Relaxed structures: Al3Cd on amorphous Al2O3

The learned potential PET-MAD made the oxide and the electrode by melting and quenching. DFT then relaxed the atoms toward forces of 0.1 eV/Å.

A periodic stack of oxide and electrode (Al109Cd17O87), relaxed in r2SCAN:
213
Lattice="10.5 0 0 0 10.5 0 0 0 27.7068" pbc="T T T"
O 7.277 8.353 0.121
Al 9.654 3.27 0.424
O 1.652 5.892 0.483
O 6.668 5.615 0.665
Al 0.005 6.305 0.691
O 0.944 3.141 1.038
O 4.015 1.644 1.147
O 3.857 4.553 1.132
O 8.827 1.844 1.213
O 6.254 3.12 1.313
O 9.614 4.878 1.347
O 6.43 0.151 1.438
O 2.149 9.534 1.378
Al 4.651 10.351 1.473
Al 9.692 0.301 1.577
Al 7.151 1.694 1.759
Al 6.99 8.946 1.788
Al 4.588 3.111 1.934
Al 2.56 5.504 1.901
O 0.015 7.586 1.981
O 5.217 8.581 1.983
O 0.578 0.984 2.341
Al 6.69 5.831 2.42
O 8.703 9.532 2.369
Al 1.539 8.302 2.476
O 2.815 7.129 2.67
O 7.487 7.4 2.674
Al 1.082 2.825 2.782
Al 2.158 0.311 2.874
Al 9.285 4.652 3.077
O 3.925 10.454 3.145
O 7.56 4.505 3.211
Al 4.449 7.594 3.228
Al 9.134 7.825 3.182
O 1.849 4.597 3.268
O 5.177 5.986 3.318
O 7.175 1.782 3.477
O 2.369 1.95 3.613
O 5.024 3.347 3.627
O 10.08 3.218 3.697
O 1.334 9.457 3.847
O 9.487 6.137 3.868
Al 6.807 3.349 4.345
Al 4.546 4.71 4.699
O 4.508 8.435 4.8
Al 4.601 10.225 4.783
Al 7.63 0.907 4.947
O 9.604 8.286 4.871
O 9.387 0.53 4.952
Al 2.004 5.053 5.093
Al 0.068 9.709 5.135
Al 9.814 2.289 5.242
O 3.466 6.09 5.25
O 6.197 0.077 5.299
Al 2.506 2.108 5.379
O 3.158 3.726 5.513
O 6.098 4.537 5.54
O 8.072 2.61 5.558
Al 9.743 6.595 5.558
O 3.279 0.506 5.766
O 0.872 2.214 5.938
O 0.682 5.732 5.899
Al 4.138 7.407 6.21
O 8.327 6.305 6.587
O 0.788 9.664 6.731
Al 6.743 5.48 6.873
O 5.485 6.758 7.151
O 3.155 8.423 7.234
Al 2.497 10.112 7.157
Al 8.687 6.893 8.327
Al 10.481 8.949 8.291
Cd 4.549 3.077 8.815
Cd 6.799 1.196 8.857
Cd 1.677 3.283 8.852
Al 5.516 6.931 9.048
Al 2.84 8.001 9.049
Cd 7.259 4.275 9.105
Cd 0.601 6.014 9.202
Al 2.933 0.725 9.39
Al 7.486 8.878 9.461
Al 3.221 5.466 9.699
Al 9.461 0.382 9.817
Al 9.652 3.109 9.827
Al 4.872 9.382 10.182
Al 1.293 9.41 10.749
Cd 8.706 5.997 10.963
Al 1.093 1.64 11.125
Al 5.492 5.017 11.107
Al 4.672 1.602 11.279
Al 6.958 0.07 11.489
Al 7.316 2.833 11.481
Cd 9.211 8.796 11.79
Al 3.431 7.341 11.891
Al 2.987 3.808 11.953
Al 0.722 6.908 12.085
Cd 6.464 7.487 12.275
Cd 0.024 4.104 12.389
Al 4.565 9.709 12.924
Al 2.772 1.274 13.3
Al 0.081 0.484 13.449
Al 4.781 5.204 13.619
Al 1.946 8.946 13.687
Cd 8.102 5.441 13.797
Al 5.694 1.529 13.915
Al 8.458 2.591 13.947
Al 7.989 10.329 13.872
Al 2.089 5.535 14.095
Al 10.325 7.086 14.743
Al 4.352 7.592 14.696
Al 0.704 2.886 14.834
Al 7.418 7.913 15
Al 3.553 3.115 15.133
Cd 6.26 3.902 15.489
Al 4.237 10.317 15.606
Al 1.578 0.434 15.732
Al 9.662 9.489 16.034
Al 7.03 0.3 16.269
Al 2.126 8.032 16.33
Al 1.046 4.958 16.563
Al 8.502 2.909 16.694
Al 8.076 5.788 16.751
Cd 5.43 6.769 17.266
Al 0.471 2.304 17.533
Al 4.463 3.993 17.619
Al 10.325 7.104 17.689
Al 7.7 8.373 17.784
Cd 3.327 1.33 18.01
Cd 2.869 6.133 18.189
Cd 5.404 9.835 18.195
Al 0.997 9.998 18.166
Cd 8.832 0.677 18.448
Cd 6.268 2.077 18.416
Al 9.574 4.529 18.587
Al 2.145 3.671 18.91
Al 6.811 4.762 18.934
Al 3.166 8.698 18.855
Al 9.615 8.797 19.488
O 3.403 8.464 20.628
O 2.179 3.877 20.71
O 6.744 5.022 20.785
Al 2.43 5.704 20.763
Al 5.013 9.172 21.034
Al 8.532 4.356 21.059
O 9.224 8.331 21.236
O 6.582 10.101 21.224
O 6.045 7.643 21.307
O 7.854 2.643 21.576
O 1.376 6.928 21.585
Al 7.511 8.635 21.65
O 10.137 3.62 21.702
Al 5.603 5.979 21.741
O 0.358 1.326 21.931
Al 6.87 1.198 21.989
Al 1.336 2.999 21.995
O 3.805 5.833 21.983
Al 10.221 7.168 22.193
O 9.183 5.727 22.3
Al 2.792 8.172 22.272
Al 9.326 2.038 22.43
O 4.305 9.372 22.705
O 5.4 1.527 22.81
O 8.345 0.574 22.931
O 1.619 9.352 22.851
O 2.424 1.885 23.011
Al 1.269 0.519 23.157
O 1.487 4.499 23.232
Al 10.188 4.583 23.351
O 7.486 8.474 23.41
O 6.033 5.85 23.518
Al 4.024 2.122 23.65
Al 2.988 5.327 23.726
O 4.266 3.863 23.88
O 2.702 7.317 23.887
O 9.755 2.897 23.95
O 10.401 7.482 23.992
Al 6.412 7.408 24.316
Al 4.902 10.002 24.26
Al 8.154 9.996 24.363
Al 5.842 4.359 24.543
Al 1.22 8.623 24.466
O 7.194 3.202 24.679
O 0.521 10.444 24.708
O 6.497 0.008 24.809
O 4.032 0.93 25.032
O 9.513 5.159 24.963
O 5.004 8.284 24.958
Al 9.183 6.901 25.306
Al 8.96 3.479 25.401
Al 6.96 1.577 25.466
O 3.08 5.61 25.505
O 8.874 8.817 25.469
O 8.628 0.999 25.61
Al 3.541 7.377 25.632
O 7.299 6.739 25.686
O 2.185 8.585 26.051
Al 10.326 0.738 26.18
O 5.503 4.596 26.277
O 10.451 2.649 26.528
O 3.199 3.076 26.716
O 5.948 2.061 26.773
Al 4.264 1.502 26.87
O 1.577 0.803 26.97
O 8.279 3.702 27.045
Al 3.834 4.922 26.962
O 4.511 6.834 27.102
O 9.723 7.117 27.063
Al 1.633 2.543 27.247
Al 6.301 6.921 27.216
Al 8.882 8.708 27.186
Al 2.425 9.8 27.342
O 4.13 10.217 27.416
Al 6.597 3.919 27.494
O 9.842 10.122 27.635

A periodic stack of oxide and electrode (Al109Cd17O87), relaxed in r2SCAN:
213
Lattice="10.5 0 0 0 10.5 0 0 0 28.0839" pbc="T T T"
O 7.235 8.342 0.081
Al 9.064 8.556 0.052
Al 0.899 0.17 0.203
O 6.561 3.215 0.295
O 3.901 4.006 0.449
O 9.312 4.35 0.385
Al 3.144 5.704 0.409
O 4.422 1.085 0.619
O 6.633 5.703 0.574
Al 6.16 1.537 0.686
Al 3.252 2.403 0.898
Al 4.002 9.821 0.933
O 2.213 9.627 0.986
O 1.468 5.707 1.066
Al 7.658 4.381 1.16
Al 1.515 7.782 1.167
Al 6.104 7.356 1.318
O 10.239 8.082 1.329
Al 10.496 5.006 1.617
O 4.393 6.503 1.587
O 0.177 0.853 1.791
O 5.381 9.186 1.887
O 6.584 1.173 2.339
O 2.762 2.203 2.598
O 9.429 6.018 2.607
O 8.464 9.521 2.58
O 0.575 3.803 2.746
O 7.115 7.329 2.749
Al 0.98 2.092 2.774
O 7.808 3.908 2.831
O 2.259 7.513 2.798
Al 6.723 9.922 2.911
Al 8.97 7.799 2.985
Al 3.672 6.372 3.221
Al 9.691 0.181 3.287
Al 7.074 2.464 3.642
O 3.059 4.775 3.705
Al 8.498 5.274 4.006
O 8.372 1.219 4.056
O 5.277 2.768 4.141
Al 3.451 2.973 4.145
O 0.424 1.221 4.184
Al 1.4 7.985 4.239
O 10.48 9.059 4.173
Al 1.207 4.685 4.352
O 4.694 7.142 4.474
Al 6.598 7.338 4.536
O 6.479 9.243 4.525
O 6.787 5.502 4.739
O 8.586 7.152 4.717
O 9.92 4.616 4.904
O 1.325 6.4 5.042
O 1.838 3.173 5.14
O 2.558 8.902 5.173
O 7.449 3.022 5.446
O 3.719 1.453 5.529
Al 0.817 1.839 5.782
Al 3.905 7.916 5.848
Al 8.316 1.412 5.879
Al 5.362 2.139 5.868
Al 10.407 9.511 6.086
Al 3.057 10.412 6.075
Al 6.798 4.503 6.171
O 6.542 0.897 6.287
Al 6.386 9.62 6.313
O 8.902 10.283 6.285
O 1.287 0.219 6.433
O 9.809 2.417 6.539
O 6.862 7.782 6.517
O 4.551 9.441 6.496
Al 9.751 4.204 6.623
Al 8.588 7.102 6.606
O 10.321 7.817 6.721
O 5.331 3.692 6.825
O 8.307 5.257 6.881
Al 1.25 6.602 6.953
O 3.063 6.878 6.96
O 0.689 4.922 7.392
Al 4.415 3.865 8.45
Al 6.263 7.638 8.533
Al 3.821 6.54 8.624
Al 1.726 4.653 9.033
Al 2.824 1.932 9.327
Cd 7.122 10.041 9.304
Al 1.263 7.474 9.704
Al 8.546 6.764 9.761
Cd 5.734 1.999 9.999
Al 1.618 10.171 9.982
Al 8.502 3.993 10.271
Al 5.983 5.085 10.263
Al 3.847 8.604 10.387
Al 9.613 9.114 10.633
Cd 0.487 2.75 10.69
Al 8.624 1.271 10.825
Al 0.166 5.542 11.193
Al 3.081 6.077 11.249
Al 3.652 3.464 11.451
Cd 6.341 7.886 11.455
Al 6.155 0.158 12.027
Cd 3.372 0.521 11.986
Al 0.371 0.445 12.363
Al 7.01 3.166 12.441
Al 8.692 6.843 12.573
Al 5.496 5.311 12.896
Al 0.489 8.257 13.105
Cd 3.562 8.051 13.201
Al 8.444 9.621 13.355
Cd 1.654 2.508 13.701
Al 2.871 5.087 13.771
Cd 0.077 5.112 13.949
Cd 4.598 2.695 14.071
Al 6.439 7.511 14.225
Al 6.974 1.13 14.357
Cd 9.308 2.614 14.418
Al 7.725 5.042 14.476
Cd 3.397 10.464 14.813
Cd 0.201 0.031 15.158
Cd 9.181 7.645 15.318
Cd 1.699 7.241 15.388
Al 4.989 5.386 15.577
Al 4.421 8.106 15.948
Al 6.797 9.418 16.017
Cd 5.254 1.452 16.546
Cd 2.123 4.616 16.483
Al 2.228 1.814 16.615
Al 7.167 3.661 16.654
Al 8.239 1.109 16.79
Al 10.203 3.195 17.15
Al 8.786 6.026 17.489
Cd 2.166 9.325 17.548
Al 8.913 8.906 17.923
Al 4.465 3.712 18.026
Al 0.088 0.543 18.099
Al 4.663 6.364 18.172
Al 0.909 6.994 18.185
Al 6.486 10.435 18.81
Al 3.782 1.044 18.889
Al 6.937 4.837 19.043
Al 8.546 2.352 19.205
Al 6.948 7.673 19.238
Al 4.285 8.822 19.158
Al 1.483 2.57 19.415
Al 10.202 4.846 19.425
Al 2.521 5.148 19.482
Al 5.928 2.415 19.95
Al 0.177 0.479 20.681
O 3.948 8.485 20.979
Al 7.756 0.541 21.109
O 0.856 2.107 21.122
O 6.967 7.437 21.117
O 2.476 5.144 21.309
O 1.029 9.598 21.463
Al 6.449 4.815 21.566
O 9.281 10.324 21.633
O 5.999 3.028 21.689
Al 0.859 6.024 21.73
Al 5.296 7.6 21.79
O 4.991 5.805 22.036
O 9.935 7.189 21.995
Al 2.53 8.932 21.951
Al 8.198 7.021 22.36
Al 10.045 8.961 22.522
Al 0.876 3.035 22.639
Al 3.631 4.646 22.612
O 2 7.35 22.582
O 7.074 0.662 22.803
O 2.619 3.108 23
O 7.491 5.487 23.05
O 0.504 4.807 23.128
O 5.599 8.769 23.077
Al 6.059 2.139 23.264
O 8.353 8.478 23.353
O 2.893 9.854 23.476
O 10.297 2.171 23.682
O 4.879 3.626 23.795
Al 7.219 9.693 23.926
O 4.79 1.05 24.062
O 0.309 9.271 24.128
O 7.455 2.888 24.167
O 3.343 5.543 24.198
Al 2.49 7.044 24.213
Al 4.56 9.639 24.215
Al 3.548 2.301 24.28
Al 8.844 1.841 24.468
Al 7.455 4.599 24.631
Al 1.63 10.314 24.717
Al 0.238 5.191 24.827
O 8.368 0.226 25.069
O 2.116 1.443 25.076
O 0.982 6.786 25.128
O 3.596 8.127 25.095
Al 4.451 4.676 25.272
O 6.061 9.488 25.345
O 9.043 4.896 25.419
Al 0.224 8.36 25.697
O 3.52 3.283 25.884
O 6.159 4.683 25.893
O 0.776 4.012 26.158
O 9.093 2.269 26.345
Al 1.936 2.667 26.342
O 1.274 9.699 26.392
O 9.439 7.818 26.64
Al 8.536 0.672 26.784
Al 9.598 3.867 26.791
Al 3.778 7.661 26.75
O 4.267 5.878 26.908
Al 6.288 9.389 27.068
O 6.927 0.505 27.543
O 4.63 8.981 27.536
Al 5.564 4.645 27.677
O 2.488 7.34 27.828
O 9.62 10.276 27.807
O 1.833 1.857 27.935

A periodic stack of oxide and electrode (Al109Cd17O87), relaxed in r2SCAN:
213
Lattice="10.5 0 0 0 10.5 0 0 0 28.0697" pbc="T T T"
O 5.051 2.488 0.063
O 4.311 5.334 0.124
O 0.085 7.55 0.083
Al 6.316 8.687 0.205
O 7.197 4.236 0.339
O 6.154 10.379 0.321
O 0.795 1.831 0.611
Al 5.517 4.135 0.595
O 7.969 8.288 0.745
O 4.89 7.816 0.764
Al 0.976 3.577 0.867
Al 6.078 1.367 1.12
Al 2.799 5.426 1.07
O 0.792 9.783 1.093
Al 8.3 3.684 1.541
O 7.757 1.911 1.722
O 2.546 3.814 1.773
O 10.057 4.066 1.79
O 2.074 6.866 1.806
Al 0.599 8.047 1.818
Al 1.11 0.745 2.034
O 5.202 4.155 2.373
O 5.035 1.56 2.542
O 9.612 7.06 2.525
Al 4.841 7.671 2.518
O 6.475 6.947 2.649
Al 8.028 7.879 2.62
O 2.601 1.238 2.775
Al 3.75 2.912 2.756
O 8.031 4.739 2.933
Al 8.484 0.836 2.955
O 4.237 9.167 2.984
O 10.269 0.888 3.136
O 7.855 9.662 3.149
Al 6.355 5.24 3.229
Al 4.014 0.285 3.259
Al 9.78 5.359 3.269
O 4 6.478 3.548
Al 2.209 6.944 3.624
O 1.14 8.459 3.566
O 0.952 5.643 3.931
O 8.359 1.551 4.549
O 3.36 3.21 4.485
O 7.99 7.625 4.69
O 4.426 0.552 4.954
Al 10.26 0.976 4.97
O 6.404 5.272 4.956
Al 7.911 9.342 4.979
O 9.335 5.111 5.231
Al 0.562 8.914 5.238
O 9.537 9.867 5.293
Al 4.206 6.678 5.448
O 2.466 7.034 5.426
O 0.329 2.564 5.461
Al 4.286 2.164 5.625
Al 7.888 6.119 5.575
O 5.184 8.085 5.634
Al 1.954 3.275 5.681
Al 0.928 6.131 5.715
O 1.332 10.492 5.693
O 6.795 10.385 5.936
Al 7.331 1.665 5.963
O 5.884 2.748 6.031
Al 5.075 9.734 6.028
O 0.072 7.55 6.208
Al 9.877 3.815 6.481
O 1.17 4.603 6.5
O 4.337 5.3 6.528
Al 5.915 4.554 6.625
O 2.883 2.144 6.687
O 8.491 2.638 6.904
Al 2.284 0.488 7.144
O 7.314 5.613 7.169
O 3.865 10.103 7.265
Cd 9.715 7.969 8.428
Al 8.341 2.545 8.74
Cd 4.018 5.544 8.923
Al 7.725 6.008 8.877
Al 4.085 9.987 9.075
Al 10.147 4.586 9.214
Cd 6.087 8.231 9.249
Al 9.493 0.109 9.382
Al 6.67 0.475 9.542
Al 5.97 3.586 9.474
Al 1.674 0.737 9.668
Al 1.613 6.251 9.971
Cd 2.016 3.45 10.219
Al 4.274 1.748 10.471
Al 10.028 2.261 10.881
Cd 3.679 7.855 10.919
Cd 0.756 8.925 10.937
Al 8.133 8.928 10.939
Al 8.094 4.342 11.037
Al 6.068 6.22 11.067
Al 9.694 6.574 11.085
Al 4.373 4.209 11.659
Al 6.932 1.983 11.786
Al 5.629 10.021 12.109
Al 2.828 10.484 12.12
Cd 1.807 5.253 12.686
Al 1.4 2.224 13.07
Al 7.822 6.522 13.117
Al 4.462 1.986 13.306
Al 9.145 1.525 13.429
Al 8.276 9.368 13.495
Al 6.803 3.978 13.622
Al 0.568 9.98 13.739
Cd 2.782 8.006 13.833
Al 10.359 7.318 13.858
Cd 9.795 4.377 13.975
Al 5.609 7.945 13.997
Al 4.308 5.295 14.111
Al 6.356 0.54 14.693
Al 3.134 0.205 14.973
Al 2.767 3.178 15.269
Al 1.693 5.873 15.531
Al 0.515 1.576 15.58
Al 6.793 5.968 15.677
Cd 8.256 2.475 15.856
Al 5.474 3.147 15.85
Al 7.713 8.703 15.978
Al 0.276 9.48 16.44
Al 4.148 6.735 16.484
Al 9.701 6.733 16.485
Al 5.051 9.306 16.467
Cd 0.638 3.872 17.267
Al 8.263 4.783 17.679
Al 1.633 7.511 17.792
Al 2.732 10.005 17.777
Cd 8.389 0.44 17.938
Al 3.712 2.68 17.915
Al 5.522 5.093 18.122
Al 6.75 2.67 18.275
Cd 0.783 1.202 18.417
Cd 6.778 8.647 18.622
Cd 5.18 0.51 18.674
Cd 2.768 5.099 18.708
Al 4.169 7.957 18.873
Cd 9.626 8.608 18.886
Al 9.284 2.881 19.175
Al 10.201 5.897 19.166
Al 7.483 6.346 19.62
O 4.031 7.895 20.775
O 5.706 0.006 21.009
O 9.3 3.12 21.037
O 2.436 5.228 21.21
O 7.495 5.678 21.34
O 1.296 7.762 21.52
Al 7.883 3.941 21.589
Al 2.864 6.831 21.566
Al 10.044 7.056 21.616
Al 4.555 9.387 21.621
O 1.321 2.475 21.739
O 6.453 2.869 21.715
O 2.962 10.281 21.73
O 0.208 0.178 21.934
Al 6.648 1.096 21.94
Al 1.432 9.437 22.004
Al 10.134 1.944 22.114
O 8.998 8.377 22.102
O 8.367 0.938 22.223
O 3.696 2.758 22.185
Al 2.246 3.894 22.22
Al 2.606 1.387 22.339
Al 5.127 3.593 22.64
O 5.115 5.312 22.616
Al 9.209 9.961 22.653
Al 6.743 5.798 22.965
O 4.95 8.902 23.269
O 7.821 4.33 23.402
O 10.342 6.472 23.377
O 2.995 6.969 23.367
O 5.885 0.935 23.544
O 1.312 9.048 23.738
O 10.224 2.666 23.803
Al 1.357 7.306 23.941
O 2.066 1.119 24.012
O 2.228 4.052 24.034
O 6.435 6.998 24.187
Al 4.489 7.381 24.286
O 9.588 10.292 24.374
O 5.162 3.468 24.483
Al 8.834 3.402 24.614
Al 5.317 10.048 24.658
Al 0.855 10.432 24.81
Al 6.07 2.034 24.911
Al 1.421 2.575 24.905
Al 3.674 4.317 25.138
Al 9.8 6.19 25.095
O 7.819 2.001 25.324
O 7.055 9.655 25.267
Al 7.197 7.889 25.464
O 4.184 8.852 25.542
Al 8.467 0.275 25.637
O 9.399 4.637 25.65
O 4.214 5.993 25.562
O 0.957 6.659 25.555
O 5.024 0.972 25.826
O 8.842 7.515 25.946
O 0.573 1.422 25.999
O 2.964 2.989 26.159
O 1.244 9.507 26.293
O 6.169 7.59 26.829
Al 2.92 9.232 26.759
Al 3.893 1.68 26.983
O 9.303 10.184 27.117
Al 4.541 6.854 27.235
Al 1.298 6.688 27.251
O 2.844 7.534 27.334
O 2.939 0.33 27.539
Al 0.718 0.357 27.482
Al 9.216 8.434 27.538
O 1.476 5.051 27.954

A periodic stack of oxide and electrode (Al109Cd17O87), relaxed in r2SCAN:
213
Lattice="10.5 0 0 0 10.5 0 0 0 28.7161" pbc="T T T"
Al 3.65 1.373 0.22
O 4.527 2.9 0.161
O 5.014 0.056 0.547
Al 1.925 5.642 0.5
O 5.559 7.593 0.461
Al 9.783 9.835 0.564
Al 9.035 5.553 0.676
Al 4.364 8.927 0.681
Al 6.156 3.251 0.753
O 1.142 9.801 0.783
O 8.513 3.789 0.853
Al 6.712 0.071 1.012
O 9.767 1.027 0.988
O 0.234 5.261 1.033
O 7.059 1.783 1.095
O 2.126 7.288 1.158
O 7.915 6.66 1.412
Al 1.149 1.024 1.474
O 5.701 4.692 1.714
Al 8.782 2.231 1.846
Al 6.087 6.47 1.883
O 9.586 8.687 1.877
O 2.996 1.373 2.011
O 2.398 4.62 2.046
O 3.964 8.984 2.415
Al 0.689 4.312 2.536
O 6.8 9.533 2.493
O 0.326 2.563 2.552
Al 4.082 4.71 2.586
Al 2.927 7.572 2.722
Al 8.091 8.112 2.717
O 4.285 6.427 2.787
O 0.753 0.113 3.211
Al 0.181 8.947 3.274
O 8.128 2.066 3.433
O 6.755 7.103 3.437
Al 3.668 1.883 3.55
Al 5.275 9.563 3.557
O 5.145 0.858 3.833
O 1.536 7.848 3.797
O 4.403 3.542 3.884
O 10.272 4.836 3.864
Al 0.614 1.603 4.114
O 9.209 8.396 4.189
Al 6.849 1.435 4.417
O 2.212 2.33 4.534
O 5.042 8.545 4.95
Al 6.065 7.146 5.055
O 2.312 5.525 5.232
O 7.466 0.114 5.33
Al 1.526 7.067 5.488
O 10.342 1.186 5.596
O 6.427 2.708 5.607
Al 5.098 3.889 5.598
Al 10.005 4.889 5.564
Al 2.23 3.835 5.655
O 5.717 5.537 5.756
Al 9.083 7.88 5.868
O 10.329 6.611 5.967
Al 8.89 0.347 6.219
O 7.494 7.227 6.156
O 0.579 3.612 6.29
O 8.445 4.572 6.324
O 1.805 8.448 6.521
O 3.686 3.449 6.595
O 9.566 9.298 6.81
Al 7.629 3.076 6.885
Al 7.137 5.676 7.073
O 8.754 1.81 7.33
Al 0.123 2.088 7.27
Cd 4.176 9.01 7.362
Al 0.716 9.272 7.631
O 6.548 4.072 7.842
O 0.937 0.546 7.921
Al 3.453 3.199 8.511
Cd 2.199 5.715 8.956
Cd 4.737 0.788 9.237
Al 5.62 4.398 9.357
Al 4.561 7.099 9.386
Al 1.809 0.952 9.503
Al 0.836 3.412 9.617
Cd 7.318 6.746 9.65
Al 0.661 8.295 10.043
Cd 9.822 5.652 10.09
Al 3.272 9.265 10.57
Cd 6.122 9.133 10.71
Cd 7.437 1.232 10.756
Al 10.158 1.554 11.309
Al 5.002 2.708 11.298
Al 8.962 9.439 11.311
Al 7.534 4.034 11.431
Al 2.613 4.024 11.55
Al 2.552 6.838 11.479
Cd 5.192 5.752 11.86
Al 1.216 10.009 12.248
Al 10.438 7.275 12.407
Al 7.727 7.024 12.472
Cd 10.13 4.095 12.581
Cd 3.938 0.483 12.784
Al 3.927 8.19 13.318
Al 1.539 2.087 13.37
Al 6.606 9.623 13.393
Al 6.564 1.994 13.493
Al 4.038 3.303 13.775
Al 9.274 10.431 13.893
Cd 1.917 5.694 14.003
Al 7.483 4.689 14.172
Al 4.936 5.737 14.59
Cd 1.123 8.659 14.759
Cd 9.684 6.405 15.029
Al 8.765 2.446 15.165
Cd 7.008 7.604 15.368
Al 4.664 9.824 15.541
Al 0.494 0.929 15.725
Al 3.252 1.688 15.726
Al 0.602 3.786 15.669
Al 7.143 0.271 15.836
Al 5.895 3.151 15.899
Al 3.398 7.46 16.051
Al 9.263 9.086 16.395
Al 3.203 4.453 16.479
Al 8.569 4.601 16.941
Al 2.303 9.885 17.11
Al 5.751 5.689 17.199
Al 10.372 6.95 17.843
Al 6.411 8.415 18.112
Al 2.078 2.285 18.185
Al 0.025 0.403 18.513
Cd 4.689 1.145 18.468
Al 0.672 4.478 18.498
Al 2.563 6.474 18.464
Al 9.231 2.744 18.799
Cd 6.395 3.385 18.847
Cd 7.411 0.575 18.884
Al 7.923 6.154 19.045
Al 3.897 8.853 19.001
Al 8.892 8.773 19.058
Al 3.59 4.07 19.56
Al 5.038 6.375 19.614
Al 1.118 8.654 19.651
Al 2.503 0.421 20.125
O 8.705 5.689 20.59
Al 9.762 4.247 21.095
Al 9.723 7.014 21.232
O 3.312 3.869 21.394
O 0.643 8.177 21.394
O 0.302 2.731 21.789
O 0.334 5.572 21.806
O 2.576 1.031 21.929
Al 4.736 5.061 22.081
Al 2.082 2.774 22.153
O 6.384 5.93 22.316
O 8.666 0.545 22.385
O 8.501 3.672 22.424
O 8.582 7.822 22.391
Al 9.364 2.088 22.646
Al 1.748 5.556 22.87
O 3.472 6.116 22.874
Al 1.108 8.534 23.025
Al 8.77 9.489 23.078
Al 7.231 4.64 23.19
O 2.759 9.114 23.181
Al 7.046 7.278 23.338
O 5.634 3.815 23.369
Al 3.309 0.351 23.453
O 1.827 3.913 23.556
O 1.337 6.984 23.899
Al 3.599 7.609 23.898
O 5.36 7.806 23.887
O 10.405 9.466 23.889
O 3.556 2.052 24.072
O 7.415 9.051 24.147
O 9.582 2.131 24.419
O 7.727 5.905 24.474
Al 5.219 2.604 24.644
O 4.407 10.234 24.723
Al 5.834 9.225 24.85
O 6.672 1.745 25.109
Al 2.717 3.592 25.095
Al 8.316 1.445 25.515
O 10.169 5.026 25.479
Al 10.307 3.282 25.562
O 2.405 5.32 25.606
Al 0.896 6.358 25.619
O 3.266 7.873 25.647
O 10.012 7.559 25.676
Al 10.448 9.357 25.711
O 4.33 3.505 25.936
Al 8.75 6.276 25.946
O 1.42 2.655 25.98
O 8.869 10.307 26.032
O 1.459 10.174 26.147
Al 3.696 9.568 26.431
O 5.519 8.988 26.605
O 8.992 2.674 26.71
Al 3.226 6.404 26.779
O 7.627 7.525 26.827
Al 1.889 1.211 26.936
O 5.024 6.061 26.874
O 3.586 0.756 27.152
Al 8.397 9.044 27.228
O 1.48 6.846 27.428
Al 5.952 7.432 27.388
Al 4.699 4.26 27.507
O 8.806 5.417 27.611
Al 8.202 3.779 27.77
O 6.483 3.902 27.826
O 10.132 8.906 27.763
O 3.242 8.765 28.052
O 3.226 5.131 28.169
Al 1.508 8.39 28.475
O 1.801 1.707 28.618
O 7.917 9.807 28.707
